Relaxed point defects in La3Ga5O12 (Ia-3d)

Each is one defect in a periodic cell, named by the atoms that it adds and removes. Nearby atoms may have rearranged, and its site needn't be the most stable one. Unless it was free, the lattice is the bulk crystal's, which may come from another functional.

One interstitial Al atom (AlGa20La12O48, charge +1), loosely relaxed in r2SCAN:
81
Lattice="6.3306 6.3306 -6.3306 6.3306 6.3306 6.3306 6.3306 -6.3306 -6.3306" pbc="T T T"
O 12.164 0.943 -10.22
Ga 11.016 -0.303 -9.427
O 11.273 3.544 -9.066
O 13.729 2.485 -8.895
O 10.06 1.189 -8.71
Al 11.879 1.941 -8.56
O 8.83 3.525 -7.63
O 8.177 -0.438 -7.027
O 11.933 1.704 -6.803
O 6.954 -4.474 -6.723
O 13.419 4.579 -6.568
Ga 9.502 4.718 -6.363
Ga 9.454 -1.617 -6.333
La 15.893 4.745 -6.275
La 9.391 1.524 -6.25
O 6.93 1.922 -5.973
O 10.746 -0.466 -5.656
O 8.178 5.939 -5.724
O 14.591 6.773 -5.638
O 15.16 2.719 -5.061
O 10.103 3.531 -5.051
O 8.842 -2.793 -4.979
La 12.635 3.111 -4.897
La 6.371 -3.045 -4.841
O 6.681 -0.501 -4.655
Ga 6.328 3.162 -4.729
O 13.048 0.615 -4.492
O 12.263 5.709 -4.438
O 9.035 1.223 -3.775
O 16.147 4.923 -3.824
O 9.841 7.609 -3.773
O 5.018 2.523 -3.566
O 7.636 3.782 -3.556
O 13.974 8.816 -3.528
Ga 7.818 -0.08 -3.157
La 4.776 0.027 -3.191
La 11.047 -0.011 -3.199
Ga 9.497 3.12 -3.164
La 7.92 6.25 -3.186
Ga 11.063 6.313 -3.166
La 14.229 6.296 -3.158
Ga 9.584 9.457 -3.152
O 11.351 2.469 -2.84
O 13.913 3.737 -2.844
O 9.214 -1.355 -2.45
O 2.763 1.255 -2.515
O 9.899 5.008 -2.547
Ga 6.916 -2.049 -2.055
O 12.251 6.997 -1.9
O 6.722 0.797 -1.809
O 5.937 5.558 -1.83
Ga 12.627 3.122 -1.657
La 6.348 3.123 -1.558
La 12.657 9.51 -1.568
O 8.901 2.755 -1.302
O 3.75 3.525 -1.296
O 10.127 9.074 -1.292
O 8.157 6.662 -0.676
O 4.477 -0.424 -0.639
O 10.868 0.406 -0.576
O 11.998 4.436 -0.487
Ga 12.591 6.371 -0.086
La 3.192 1.563 0.005
Ga 9.543 1.596 0.012
La 9.494 4.739 -0.029
Ga 6.306 6.242 0.039
Ga 9.423 7.88 -0.045
Ga 6.365 0.071 0.066
O 6.991 4.42 0.436
O 5.662 1.863 0.458
O 12.073 10.885 0.473
O 10.739 6.724 0.593
O 10.131 2.799 1.303
Ga 6.354 3.14 1.607
O 9.128 5.049 2.515
O 5.069 3.767 2.777
Ga 9.411 3.213 3.13
Ga 7.925 6.33 3.102
Ga 9.429 9.4 3.153
O 6.742 5.658 4.38
Ga 6.416 6.313 6.139

One interstitial Al atom (AlGa20La12O48, charge +2, atomic moments summing to 0.8 μB), loosely relaxed in r2SCAN:
81
Lattice="6.3306 6.3306 -6.3306 6.3306 6.3306 6.3306 6.3306 -6.3306 -6.3306" pbc="T T T"
O 12.181 0.953 -10.199
Ga 11.023 -0.292 -9.412
O 13.765 2.524 -8.939
O 10.078 1.234 -8.721
Al 11.887 1.965 -8.57
Ga 13.318 4.254 -8.343
O 8.845 3.535 -7.643
O 8.173 -0.427 -6.997
O 11.964 1.71 -6.822
O 6.941 -4.491 -6.741
O 13.408 4.586 -6.565
Ga 9.508 4.729 -6.367
Ga 9.457 -1.617 -6.331
La 9.419 1.544 -6.275
La 15.9 4.748 -6.239
Ga 12.678 6.393 -6.242
O 6.94 1.892 -5.939
O 10.746 -0.459 -5.656
O 8.169 5.935 -5.733
O 14.581 6.768 -5.637
O 15.17 2.719 -5.056
O 10.12 3.551 -5.057
O 8.835 -2.807 -4.995
La 6.358 -3.092 -4.873
La 12.637 3.099 -4.88
Ga 6.331 3.159 -4.722
O 6.7 -0.56 -4.564
O 13.02 0.605 -4.485
O 12.268 5.705 -4.426
O 9.1 1.279 -3.811
O 16.151 4.941 -3.813
O 9.841 7.587 -3.777
O 5.022 2.52 -3.553
O 7.644 3.77 -3.55
O 13.959 8.829 -3.522
La 4.736 0.036 -3.194
La 11.043 -0.04 -3.199
Ga 7.853 0.076 -3.224
Ga 9.529 3.147 -3.162
La 7.925 6.216 -3.196
Ga 11.071 6.31 -3.152
Ga 9.552 9.424 -3.176
La 14.224 6.309 -3.149
O 11.361 2.462 -2.835
O 13.92 3.754 -2.841
O 5.011 -2.731 -2.738
O 8.965 -1.349 -2.492
O 2.742 1.255 -2.521
O 9.91 5.002 -2.532
O 6.727 0.697 -1.851
O 12.252 6.996 -1.882
O 5.941 5.535 -1.828
Ga 12.635 3.128 -1.664
La 6.351 3.113 -1.558
La 12.649 9.481 -1.554
O 8.894 2.742 -1.304
O 3.752 3.527 -1.296
O 10.096 9.113 -1.305
O 8.169 6.668 -0.677
O 4.481 -0.41 -0.642
O 10.852 0.387 -0.592
O 12.01 4.439 -0.477
Ga 12.61 6.35 -0.057
La 3.182 1.561 -0.004
Ga 9.535 1.59 0.015
La 9.488 4.737 -0.029
Ga 6.309 6.239 0.032
Ga 9.437 7.886 -0.048
O 5.67 1.861 0.446
O 6.981 4.417 0.438
O 12.07 10.873 0.475
O 10.759 6.722 0.597
O 10.134 2.79 1.313
Ga 6.334 3.146 1.614
O 9.12 5.049 2.507
O 5.027 3.776 2.789
Ga 9.413 3.222 3.13
Ga 7.907 6.322 3.1
Ga 9.428 9.41 3.163
O 6.724 5.634 4.368
Ga 6.413 6.295 6.122

One interstitial Co atom (CoGa20La12O48, charge +3, atomic moments summing to 3.8 μB), loosely relaxed in r2SCAN:
81
Lattice="6.3306 6.3306 -6.3306 6.3306 6.3306 6.3306 6.3306 -6.3306 -6.3306" pbc="T T T"
O 12.21 0.746 -10.668
Ga 11.481 -0.941 -10.249
O 14.012 2.529 -9.121
O 11.412 3.554 -9.096
Co 11.508 1.247 -8.818
O 9.774 1.374 -8.772
Ga 12.838 3.304 -7.924
O 8.836 3.6 -7.617
O 8.202 -0.394 -6.967
O 12.078 1.79 -6.98
O 6.984 -4.414 -6.742
O 13.311 4.509 -6.683
Ga 9.541 -1.561 -6.395
La 15.731 4.736 -6.406
Ga 9.508 4.78 -6.335
La 9.407 1.602 -6.245
O 6.974 1.865 -5.968
O 10.833 -0.347 -5.76
O 8.189 5.984 -5.706
O 14.533 6.749 -5.696
O 5.71 4.574 -5.577
O 8.914 -2.733 -5.062
O 15.139 2.723 -5.081
O 10.142 3.579 -5.04
La 6.417 -3.072 -4.804
La 12.637 3.165 -4.754
Ga 6.446 3.029 -4.692
O 6.704 -0.616 -4.461
O 12.299 5.691 -4.464
O 13.039 0.661 -4.448
O 16.09 4.93 -3.911
O 9.076 1.305 -3.804
O 9.952 7.64 -3.818
O 5.064 2.568 -3.547
O 7.672 3.802 -3.534
O 13.919 8.905 -3.533
Ga 7.897 0.013 -3.165
La 11.05 0.009 -3.168
La 4.742 0.052 -3.182
Ga 15.753 3.114 -3.189
La 8.054 6.336 -3.189
Ga 11.142 6.348 -3.169
La 14.28 6.323 -3.173
Ga 9.532 3.168 -3.136
O 11.364 2.504 -2.783
O 13.918 3.793 -2.814
O 9.071 -1.293 -2.538
O 2.758 1.303 -2.532
O 9.952 5.047 -2.528
O 5.839 5.717 -2.156
O 6.713 0.642 -1.867
O 12.305 6.999 -1.877
La 6.387 3.112 -1.554
Ga 12.643 3.183 -1.613
La 12.649 9.51 -1.576
O 8.905 2.756 -1.279
O 3.817 3.565 -1.35
O 10.157 9.108 -1.303
O 4.477 -0.386 -0.658
O 8.182 6.689 -0.668
O 10.834 0.366 -0.569
O 12.02 4.474 -0.427
Ga 12.735 0.104 -0.107
Ga 6.322 0.048 0.031
La 3.203 1.62 -0.015
Ga 9.531 1.586 0.049
La 9.528 4.738 -0.009
Ga 12.653 6.319 -0.04
Ga 9.496 7.895 -0.029
Ga 6.391 6.303 0.093
O 5.692 1.892 0.414
O 6.959 4.469 0.375
O 10.8 6.732 0.621
O 10.117 2.803 1.341
Ga 6.313 3.194 1.591
O 9.105 5.081 2.534
O 5.043 3.85 2.781
Ga 3.216 3.18 3.125
Ga 9.39 3.273 3.15
Ga 7.899 6.354 3.17
O 6.713 5.686 4.461

One interstitial Co atom (CoGa20La12O48, charge +1, atomic moments summing to 2 μB), loosely relaxed in r2SCAN:
81
Lattice="6.3306 6.3306 -6.3306 6.3306 6.3306 6.3306 6.3306 -6.3306 -6.3306" pbc="T T T"
O 12.39 0.831 -10.928
Co 10.728 1.363 -10.065
O 13.971 2.565 -9.097
Ga 10.731 -0.915 -8.654
O 9.943 0.773 -8.495
Ga 12.658 3.159 -7.929
O 10.167 -2.47 -7.643
O 8.883 3.572 -7.623
O 8.134 -0.403 -6.893
O 7.042 -4.382 -6.818
O 12.045 1.853 -6.743
O 13.292 4.468 -6.739
Ga 6.363 -6.251 -6.356
La 9.448 1.607 -6.252
Ga 9.52 4.786 -6.339
La 15.842 4.752 -6.336
Ga 12.653 6.312 -6.332
Ga 9.437 -1.507 -6.171
O 6.938 1.906 -5.928
O 10.804 -0.359 -5.664
O 8.244 5.99 -5.737
O 14.53 6.74 -5.709
O 15.144 2.719 -5.112
O 10.142 3.599 -5.053
O 8.889 -2.786 -5.002
La 6.428 -3.067 -4.8
La 12.628 3.173 -4.787
Ga 6.31 3.207 -4.735
O 6.746 -0.594 -4.451
O 13.069 0.662 -4.451
O 12.237 5.704 -4.472
O 9.107 1.31 -3.785
O 16.179 4.886 -3.843
O 9.865 7.643 -3.816
O 7.639 3.813 -3.584
O 5.04 2.562 -3.507
O 14.013 8.88 -3.537
La 4.796 0.045 -3.181
Ga 7.944 -0.002 -3.152
La 11.091 0.021 -3.151
Ga 9.508 3.214 -3.2
La 14.194 6.331 -3.192
La 7.822 6.376 -3.222
Ga 11.039 6.351 -3.181
Ga 9.519 9.481 -3.13
O 5.03 -2.494 -2.786
O 11.349 2.555 -2.791
O 13.938 3.812 -2.828
O 9.13 -1.292 -2.533
O 2.793 1.336 -2.519
O 9.859 5.062 -2.548
O 6.758 0.624 -1.86
O 12.256 6.998 -1.905
O 6.103 5.544 -1.775
Ga 12.648 3.213 -1.625
La 12.662 9.524 -1.559
La 6.492 3.068 -1.549
O 8.885 2.775 -1.325
O 10.164 9.114 -1.293
O 4.469 -0.357 -0.666
O 10.798 0.391 -0.672
O 8.22 6.711 -0.66
O 12.009 4.509 -0.44
Ga 9.496 1.564 -0.069
La 9.535 4.764 -0.056
Ga 9.503 7.899 -0.054
La 3.183 1.619 -0.008
Ga 12.64 6.372 -0.013
Ga 6.399 6.326 0.052
O 5.691 1.878 0.412
O 12.042 10.839 0.4
O 7.033 4.439 0.451
O 10.801 6.746 0.634
O 10.215 2.75 1.208
Ga 6.347 3.166 1.606
O 9.11 5.13 2.5
O 5.056 3.802 2.786
Ga 9.405 9.399 3.026
Ga 9.425 3.397 3.192
Ga 7.912 6.389 3.178
O 6.756 5.72 4.464

One interstitial Co atom (CoGa20La12O48, charge -1), loosely relaxed in r2SCAN:
81
Lattice="6.3306 6.3306 -6.3306 6.3306 6.3306 6.3306 6.3306 -6.3306 -6.3306" pbc="T T T"
O 12.238 0.592 -10.766
Co 10.45 1.885 -10.308
Ga 11.139 -0.298 -9.472
O 14.02 2.49 -9.098
O 10.046 0.969 -8.647
Ga 12.704 3.155 -7.933
O 8.787 3.623 -7.59
O 8.244 -0.366 -6.968
O 7.004 -4.437 -6.722
O 12.08 1.858 -6.739
O 13.306 4.423 -6.704
Ga 9.552 -1.549 -6.383
Ga 6.38 0.054 -6.376
La 9.54 1.589 -6.361
La 15.792 4.733 -6.326
Ga 9.482 4.765 -6.28
Ga 12.627 6.291 -6.334
O 7.002 1.897 -5.943
O 14.438 6.663 -5.764
O 10.832 -0.381 -5.701
O 8.198 5.962 -5.665
O 8.962 -2.74 -5.062
O 15.174 2.715 -5.034
O 10.141 3.56 -5.028
La 6.521 -2.975 -4.763
Ga 6.364 3.159 -4.726
La 12.66 3.178 -4.737
O 6.769 -0.539 -4.491
O 13.019 0.678 -4.446
O 12.272 5.686 -4.449
O 16.207 4.906 -3.852
O 9.112 1.304 -3.796
O 9.929 7.631 -3.793
O 7.669 3.79 -3.554
O 5.073 2.509 -3.547
O 13.715 8.908 -3.504
La 4.763 -0.006 -3.197
La 7.935 6.345 -3.167
Ga 11.118 6.336 -3.153
La 14.324 6.426 -3.231
Ga 9.501 9.498 -3.152
Ga 7.915 0.035 -3.142
La 11.056 0.014 -3.135
Ga 9.51 3.148 -3.132
O 5.208 -2.396 -2.789
O 13.966 3.795 -2.782
O 11.368 2.545 -2.74
O 9.053 -1.294 -2.519
O 2.789 1.315 -2.503
O 9.91 5.042 -2.524
O 6.687 0.621 -1.875
O 6.049 5.563 -1.864
O 12.304 7.021 -1.893
La 6.407 3.109 -1.555
Ga 12.676 3.195 -1.567
La 12.56 9.504 -1.533
O 3.839 3.571 -1.316
O 10.11 9.09 -1.277
O 8.857 2.696 -1.247
O 10.787 0.312 -0.673
O 4.445 -0.408 -0.629
O 8.213 6.694 -0.637
O 12.132 4.593 -0.487
La 9.577 4.707 -0.057
Ga 12.641 0.032 0.012
La 3.177 1.59 -0.012
Ga 6.363 6.316 0.009
Ga 9.485 7.882 0.011
Ga 9.551 1.517 0.138
O 5.638 1.873 0.397
O 6.963 4.452 0.432
O 12.03 10.794 0.449
O 10.816 6.73 0.613
O 10.71 2.898 0.813
Ga 6.189 3.207 1.574
O 9.025 5.165 2.486
O 4.957 3.876 2.796
Ga 9.153 3.426 3.203
Ga 7.868 6.437 3.189
Ga 9.488 9.464 3.163
O 6.732 5.723 4.475

One interstitial Co atom (CoGa20La12O48, atomic moments summing to 1 μB), loosely relaxed in r2SCAN:
81
Lattice="6.3306 6.3306 -6.3306 6.3306 6.3306 6.3306 6.3306 -6.3306 -6.3306" pbc="T T T"
O 12.206 0.539 -10.758
Co 10.429 1.86 -10.179
Ga 11.158 -0.373 -9.447
O 13.997 2.51 -9.106
O 10.078 0.91 -8.609
Ga 12.717 3.194 -7.911
O 8.782 3.638 -7.532
O 8.213 -0.372 -6.964
O 6.962 -4.446 -6.696
O 12.087 1.88 -6.735
O 13.335 4.465 -6.682
Ga 9.524 -1.55 -6.369
Ga 6.357 0.037 -6.357
Ga 6.326 -6.324 -6.325
La 9.528 1.59 -6.33
La 15.802 4.725 -6.321
Ga 9.506 4.798 -6.262
Ga 12.671 6.33 -6.324
O 6.988 1.883 -5.946
O 10.828 -0.386 -5.718
O 8.205 5.983 -5.663
O 14.54 6.764 -5.743
O 8.904 -2.734 -5.056
O 15.171 2.716 -5.028
O 10.168 3.577 -5.032
La 6.464 -3.015 -4.751
Ga 6.359 3.161 -4.746
La 12.671 3.178 -4.731
O 6.758 -0.571 -4.487
O 13.039 0.674 -4.458
O 12.313 5.715 -4.452
O 16.189 4.904 -3.852
O 9.123 1.295 -3.819
O 9.929 7.644 -3.807
O 5.068 2.526 -3.552
O 7.659 3.817 -3.595
O 13.795 8.907 -3.5
Ga 9.496 -3.157 -3.163
La 4.78 0.025 -3.176
Ga 7.927 0.02 -3.167
La 11.077 -0.017 -3.183
Ga 9.51 3.181 -3.197
Ga 11.117 6.349 -3.174
La 7.94 6.359 -3.172
La 14.303 6.379 -3.169
O 5.2 -2.349 -2.753
O 13.953 3.801 -2.754
O 11.36 2.534 -2.744
O 9.071 -1.297 -2.526
O 2.783 1.319 -2.494
O 9.919 5.057 -2.543
O 6.739 0.633 -1.868
O 12.294 6.993 -1.882
O 6.077 5.553 -1.842
La 6.387 3.128 -1.571
Ga 12.654 3.179 -1.562
La 12.563 9.489 -1.546
O 8.839 2.769 -1.373
O 3.831 3.589 -1.315
O 10.11 9.091 -1.284
O 10.799 0.293 -0.727
O 4.466 -0.377 -0.612
O 8.221 6.7 -0.64
O 12.072 4.534 -0.425
Ga 9.518 1.517 -0.19
La 9.551 4.738 -0.055
La 3.178 1.609 -0.003
Ga 6.37 6.323 0.009
Ga 9.489 7.89 0.011
O 5.673 1.877 0.393
O 6.996 4.45 0.433
O 12.021 10.789 0.419
O 10.808 6.726 0.624
O 10.445 2.727 0.878
Ga 6.248 3.194 1.579
O 9.057 5.158 2.496
O 4.976 3.846 2.774
Ga 7.88 6.432 3.185
Ga 9.476 9.457 3.17
Ga 9.2 3.474 3.299
O 6.743 5.711 4.463

One interstitial Co atom (CoGa20La12O48, charge +2, atomic moments summing to 2.9 μB), loosely relaxed in r2SCAN:
81
Lattice="6.3306 6.3306 -6.3306 6.3306 6.3306 6.3306 6.3306 -6.3306 -6.3306" pbc="T T T"
O 12.22 0.71 -10.674
Ga 11.5 -0.98 -10.241
O 14.027 2.564 -9.123
Co 11.502 1.122 -8.783
O 9.702 1.474 -8.77
Ga 12.767 3.288 -7.96
O 8.79 3.658 -7.582
O 8.21 -0.393 -6.971
O 12.067 1.796 -6.965
O 6.98 -4.413 -6.731
O 13.3 4.49 -6.703
Ga 9.539 -1.559 -6.392
La 15.72 4.733 -6.409
La 9.424 1.62 -6.294
Ga 9.501 4.794 -6.307
O 6.979 1.851 -5.992
O 10.838 -0.346 -5.774
O 8.19 6 -5.681
O 14.537 6.751 -5.702
O 5.724 4.551 -5.59
O 8.903 -2.724 -5.061
O 15.141 2.719 -5.079
O 10.165 3.576 -5.045
La 6.367 -3.102 -4.768
La 12.648 3.173 -4.76
Ga 6.458 3.005 -4.704
O 6.711 -0.613 -4.474
O 12.309 5.697 -4.468
O 13.044 0.662 -4.439
O 16.09 4.926 -3.911
O 9.085 1.299 -3.815
O 9.96 7.647 -3.817
O 5.067 2.567 -3.556
O 7.702 3.774 -3.565
O 13.892 8.924 -3.546
La 4.744 0.004 -3.164
Ga 7.899 0.011 -3.178
La 11.047 0.016 -3.165
Ga 15.754 3.106 -3.187
La 8.054 6.345 -3.176
Ga 11.148 6.349 -3.175
La 14.31 6.354 -3.168
Ga 9.542 3.165 -3.148
O 5.054 -2.551 -2.769
O 11.373 2.508 -2.779
O 13.923 3.789 -2.808
O 9.081 -1.279 -2.536
O 2.765 1.291 -2.529
O 9.954 5.049 -2.532
O 5.907 5.563 -2.167
O 6.718 0.631 -1.872
O 12.311 6.993 -1.878
La 6.39 3.121 -1.566
Ga 12.651 3.186 -1.604
La 12.652 9.516 -1.589
O 8.91 2.753 -1.286
O 3.803 3.563 -1.349
O 10.166 9.111 -1.296
O 8.181 6.698 -0.664
O 4.472 -0.369 -0.627
O 10.83 0.354 -0.569
O 12.022 4.464 -0.412
Ga 12.728 0.104 -0.081
Ga 6.324 0.044 0.03
La 3.201 1.631 -0.008
Ga 9.539 1.583 0.041
La 9.528 4.732 -0.006
Ga 12.659 6.306 -0.043
Ga 9.502 7.898 -0.027
Ga 6.394 6.307 0.1
O 5.691 1.899 0.402
O 6.963 4.475 0.375
O 10.798 6.727 0.619
O 10.131 2.798 1.325
Ga 6.299 3.201 1.581
O 9.083 5.068 2.526
O 5.031 3.865 2.773
Ga 3.208 3.19 3.127
Ga 9.403 3.257 3.179
Ga 7.9 6.344 3.18
O 6.705 5.7 4.473

One interstitial Co atom (CoGa20La12O48, charge +4, atomic moments summing to 2.9 μB), loosely relaxed in r2SCAN:
81
Lattice="6.3306 6.3306 -6.3306 6.3306 6.3306 6.3306 6.3306 -6.3306 -6.3306" pbc="T T T"
O 12.122 0.855 -10.506
Ga 11.442 -0.885 -10.258
O 14.072 2.537 -9.131
O 11.44 3.267 -9.051
Co 11.526 1.303 -8.765
O 9.771 1.321 -8.744
O 12.067 -0.459 -8.446
Ga 12.935 3.281 -7.913
O 8.847 3.581 -7.636
O 8.189 -0.394 -6.953
O 12.091 1.766 -6.999
O 6.975 -4.433 -6.732
O 13.318 4.506 -6.686
Ga 9.545 -1.556 -6.397
La 15.739 4.74 -6.407
Ga 9.514 4.774 -6.354
La 9.383 1.597 -6.229
O 6.957 1.884 -5.952
O 10.83 -0.338 -5.745
O 8.183 5.987 -5.723
O 14.538 6.746 -5.708
O 5.731 4.648 -5.552
O 8.918 -2.738 -5.073
O 15.136 2.727 -5.083
O 10.128 3.582 -5.04
La 6.434 -3.071 -4.814
Ga 6.453 3.075 -4.689
La 12.638 3.171 -4.745
O 13.05 0.661 -4.455
O 12.298 5.679 -4.473
O 6.69 -0.635 -4.444
O 16.077 4.933 -3.912
O 9.056 1.321 -3.799
O 9.956 7.629 -3.831
O 5.066 2.595 -3.553
O 7.649 3.855 -3.506
O 13.903 8.884 -3.543
Ga 7.895 0.011 -3.164
La 11.042 0.01 -3.183
La 4.74 0.128 -3.217
Ga 15.745 3.127 -3.186
Ga 11.144 6.339 -3.177
La 14.268 6.311 -3.173
La 8.062 6.356 -3.182
Ga 9.53 3.179 -3.135
O 11.362 2.5 -2.788
O 13.909 3.79 -2.805
O 9.076 -1.284 -2.537
O 2.745 1.313 -2.538
O 9.946 5.053 -2.53
O 6.708 0.647 -1.87
O 12.3 6.993 -1.877
Ga 12.632 3.172 -1.609
La 12.632 9.481 -1.59
La 6.41 3.076 -1.549
O 3.837 3.58 -1.356
O 8.915 2.751 -1.282
O 10.167 9.111 -1.301
O 4.482 -0.402 -0.688
O 8.175 6.691 -0.674
O 10.865 0.367 -0.55
O 12.015 4.465 -0.424
Ga 6.322 0.039 0.025
La 3.217 1.622 -0.025
Ga 9.541 1.584 0.049
La 9.531 4.737 -0.016
Ga 12.647 6.315 -0.04
Ga 9.494 7.9 -0.032
Ga 6.393 6.287 0.117
O 5.69 1.877 0.41
O 6.953 4.459 0.363
O 10.8 6.737 0.616
O 10.106 2.804 1.348
Ga 6.3 3.184 1.582
O 9.154 5.07 2.543
O 5.04 3.848 2.771
Ga 3.231 3.187 3.113
Ga 9.354 3.241 3.129
Ga 7.921 6.34 3.142
O 6.727 5.651 4.41
Ga 6.446 6.397 6.123

One interstitial Zn atom (Ga20La12O48Zn, charge +2), loosely relaxed in r2SCAN:
81
Lattice="6.3306 6.3306 -6.3306 6.3306 6.3306 6.3306 6.3306 -6.3306 -6.3306" pbc="T T T"
O 12.44 0.832 -10.906
Zn 10.96 1.472 -9.994
O 13.987 2.572 -9.103
Ga 10.722 -0.898 -8.66
O 9.924 0.797 -8.574
Ga 12.676 3.121 -7.919
O 10.165 -2.455 -7.669
O 8.869 3.585 -7.639
O 8.137 -0.401 -6.888
O 7.044 -4.366 -6.805
O 13.265 4.464 -6.771
O 12.05 1.832 -6.734
Ga 6.367 -6.25 -6.358
La 9.456 1.601 -6.266
Ga 9.516 4.789 -6.347
La 15.839 4.762 -6.331
Ga 12.643 6.308 -6.344
Ga 9.455 -1.497 -6.186
O 6.941 1.909 -5.918
O 10.807 -0.353 -5.669
O 8.252 5.999 -5.736
O 14.509 6.723 -5.698
O 15.145 2.731 -5.1
O 10.132 3.594 -5.066
O 8.928 -2.775 -5.007
La 6.547 -3.004 -4.847
La 12.623 3.181 -4.784
Ga 6.321 3.219 -4.729
O 12.216 5.703 -4.489
O 6.74 -0.601 -4.433
O 13.064 0.679 -4.447
O 16.178 4.921 -3.854
O 9.106 1.315 -3.792
O 9.876 7.647 -3.81
O 7.649 3.81 -3.569
O 5.041 2.57 -3.508
O 13.983 8.891 -3.516
Ga 15.736 3.1 -3.296
La 4.798 0.113 -3.21
Ga 9.515 3.203 -3.196
Ga 11.041 6.347 -3.179
La 14.165 6.322 -3.197
La 7.859 6.352 -3.21
Ga 7.949 0.011 -3.141
La 11.091 0.034 -3.15
Ga 9.532 9.486 -3.118
O 4.966 -2.854 -2.856
O 11.352 2.554 -2.798
O 13.934 3.828 -2.827
O 9.13 -1.283 -2.524
O 2.799 1.371 -2.508
O 9.875 5.05 -2.535
O 6.753 0.643 -1.862
O 12.251 6.994 -1.898
O 6.086 5.567 -1.779
Ga 12.642 3.214 -1.633
La 6.499 3.089 -1.538
La 12.637 9.527 -1.543
O 8.897 2.783 -1.3
O 10.161 9.116 -1.281
O 4.468 -0.381 -0.721
O 10.8 0.427 -0.631
O 8.23 6.701 -0.647
O 11.994 4.498 -0.428
La 3.204 1.612 -0.012
Ga 9.464 1.565 -0.036
La 9.54 4.765 -0.044
Ga 12.638 6.387 -0.021
Ga 9.499 7.904 -0.041
Ga 6.398 6.323 0.06
O 5.685 1.878 0.41
O 12.049 10.854 0.41
O 7.031 4.44 0.462
O 10.81 6.755 0.635
O 10.044 2.693 1.367
Ga 6.317 3.172 1.61
O 9.123 5.201 2.506
O 5.048 3.812 2.799
Ga 9.299 3.484 3.169
Ga 7.903 6.446 3.193
O 6.758 5.738 4.466

One interstitial Zn atom (Ga20La12O48Zn), loosely relaxed in r2SCAN:
81
Lattice="6.3306 6.3306 -6.3306 6.3306 6.3306 6.3306 6.3306 -6.3306 -6.3306" pbc="T T T"
O 12.083 0.647 -10.631
Zn 10.66 2.064 -9.922
Ga 11.158 -0.499 -9.395
O 14.083 2.484 -9.137
O 10.052 0.672 -8.529
Ga 12.848 3.187 -7.919
O 8.636 3.68 -7.47
O 8.184 -0.377 -6.926
O 12.116 1.888 -6.786
O 6.971 -4.442 -6.717
O 13.365 4.481 -6.673
Ga 9.563 -1.519 -6.419
La 9.509 1.608 -6.36
La 15.804 4.734 -6.317
Ga 12.679 6.336 -6.304
Ga 9.443 4.81 -6.241
O 6.965 1.894 -5.959
O 10.84 -0.358 -5.728
O 14.584 6.798 -5.695
O 8.165 6.037 -5.635
O 8.978 -2.72 -5.095
O 15.151 2.696 -5.036
O 10.154 3.584 -5.04
La 6.602 -2.913 -4.841
Ga 6.358 3.159 -4.742
La 12.65 3.172 -4.749
O 6.744 -0.52 -4.49
O 13.016 0.695 -4.47
O 12.308 5.705 -4.458
O 16.187 4.866 -3.902
O 9.104 1.306 -3.837
O 9.955 7.644 -3.833
O 5.075 2.494 -3.56
O 7.66 3.819 -3.602
O 13.676 8.846 -3.49
La 4.766 -0.026 -3.159
Ga 7.92 0.037 -3.162
La 11.055 -0.002 -3.2
Ga 9.502 3.186 -3.203
Ga 11.112 6.346 -3.175
La 7.932 6.376 -3.163
La 14.279 6.321 -3.121
O 5.407 -2.43 -2.857
O 11.346 2.531 -2.763
O 13.946 3.782 -2.77
O 9.052 -1.297 -2.54
O 2.79 1.318 -2.495
O 9.907 5.06 -2.547
O 12.274 6.997 -1.876
O 6.729 0.604 -1.847
O 6.127 5.491 -1.832
La 6.409 3.088 -1.582
Ga 12.63 3.172 -1.585
La 12.511 9.509 -1.524
O 8.836 2.753 -1.38
O 3.846 3.611 -1.359
O 10.105 9.09 -1.266
O 10.805 0.285 -0.727
O 4.443 -0.415 -0.618
O 8.22 6.684 -0.638
O 12.08 4.56 -0.472
Ga 9.565 1.546 -0.163
Ga 12.639 0.038 0
La 3.196 1.615 -0.034
La 9.568 4.705 -0.04
Ga 6.375 6.314 0.007
Ga 12.66 6.397 -0.029
Ga 9.485 7.873 0.017
O 5.652 1.859 0.378
O 6.982 4.422 0.443
O 12.032 10.836 0.465
O 10.796 6.709 0.639
O 10.572 2.724 0.812
Ga 6.193 3.183 1.572
O 9.003 5.181 2.489
O 4.959 3.877 2.778
Ga 9.48 9.429 3.136
Ga 3.199 3.167 3.161
Ga 7.855 6.464 3.178
Ga 8.997 3.462 3.295
O 6.719 5.739 4.453
